Relaxed structures from a DFT study of acetylacetone (enol) adsorbed on bare RuO2(110)

They can include metastable forms and reference structures, such as a clean host or a free molecule. Learned potentials proposed many of the starting structures, and made any amorphous part.

A slab (C5H8O74Ru36, net moment 7.1 μB), relaxed in vdW-DF2 with the first 36 atoms held:
123
Lattice="11.6063 0 0 -4.2956 10.7821 0 0 0 30.942" pbc="T T F"
O 0 0 5.157
O 8.956 1.797 5.157
O 6.306 3.593 5.157
O 3.655 5.391 5.157
O 1.006 7.188 5.157
O -1.644 8.985 5.157
O 2.441 0.748 6.425
Ru 4.477 0.898 6.425
Ru 10.28 0.898 6.425
O 6.514 1.049 6.425
O -0.208 2.545 6.425
Ru 1.828 2.695 6.425
Ru 7.63 2.695 6.425
O 3.865 2.846 6.425
O 8.747 4.342 6.425
Ru -0.822 4.493 6.425
Ru 4.981 4.493 6.425
O 1.214 4.642 6.425
O 6.097 6.139 6.425
Ru 2.331 6.29 6.425
Ru 8.134 6.29 6.425
O -1.436 6.44 6.425
O 3.447 7.936 6.425
Ru -0.32 8.086 6.425
Ru 5.483 8.086 6.425
O 7.519 8.237 6.425
O 0.797 9.732 6.425
Ru -2.969 9.883 6.425
Ru 2.833 9.883 6.425
O 4.869 10.034 6.425
O 0 0 7.691
O 8.956 1.797 7.691
O 6.306 3.593 7.691
O 3.655 5.391 7.691
O 1.006 7.188 7.691
O -1.644 8.985 7.691
O 4.478 0.899 8.368
O 1.829 2.696 8.368
O -0.821 4.498 8.37
O 8.133 6.296 8.378
O 5.489 8.088 8.38
O 2.836 9.882 8.371
Ru 5.805 0 9.617
Ru 3.154 1.798 9.623
Ru 0.504 3.597 9.616
Ru 9.449 5.401 9.629
Ru 6.808 7.188 9.639
Ru 4.171 8.979 9.632
Ru 0.001 0.004 9.693
O 2.036 0.148 9.673
O 6.923 1.652 9.668
Ru 8.957 1.801 9.694
O -0.617 1.948 9.663
O 4.275 3.448 9.67
Ru 6.308 3.594 9.694
O 8.339 3.744 9.664
O 1.624 5.247 9.671
Ru 3.658 5.391 9.693
O 5.692 5.538 9.666
O -1.029 7.047 9.68
Ru 1.008 7.19 9.694
O 3.043 7.334 9.667
O 7.929 8.839 9.684
Ru -1.643 8.988 9.707
O 0.39 9.134 9.671
O 5.279 10.638 9.674
O 4.481 0.901 10.889
O 1.829 2.694 10.889
O -0.822 4.499 10.877
O 8.137 6.281 10.913
O 5.481 8.092 10.919
O 2.833 9.883 10.88
O -0.011 0.038 11.672
O 8.957 1.814 11.669
O 6.312 3.596 11.67
O 3.664 5.39 11.665
O 1.033 7.189 11.677
O -1.628 9.004 11.692
Ru 4.485 0.904 12.807
Ru 1.834 2.701 12.81
Ru -0.815 4.513 12.793
Ru 2.842 9.89 12.797
O 6.121 6.167 12.926
Ru 8.14 6.321 12.879
O -1.425 6.445 12.916
O 3.468 7.974 12.945
Ru 5.51 8.1 12.888
O 7.53 8.254 12.868
O 4.85 10.031 12.939
O 2.462 0.764 12.972
Ru 10.265 0.918 13.029
O 6.506 1.028 12.977
O -0.189 2.591 12.981
Ru 7.642 2.713 13.025
O 3.855 2.829 12.974
O 8.781 4.381 12.962
Ru 4.996 4.506 13.009
O 1.204 4.627 12.969
Ru 2.356 6.295 13.02
Ru -0.285 8.074 12.986
O 0.812 9.755 12.971
Ru -2.998 9.912 12.973
O -0.012 0.029 14.103
O 6.318 3.607 14.143
O 3.67 5.399 14.147
O 1.038 7.185 14.123
O 8.958 1.819 14.17
O -1.647 8.991 14.346
H -2.09 8.354 14.938
O 8.172 6.452 14.983
O 5.506 8.1 14.981
C 7.49 5.878 15.929
H 8.514 3.997 15.972
C 5.337 7.28 15.956
H 3.211 7.431 16.148
C 6.198 6.227 16.354
C 8.241 4.788 16.675
C 4.091 7.547 16.787
H 9.169 5.205 17.076
H 4.112 8.584 17.132
H 5.829 5.646 17.188
H 7.658 4.356 17.487
H 4.004 6.881 17.643
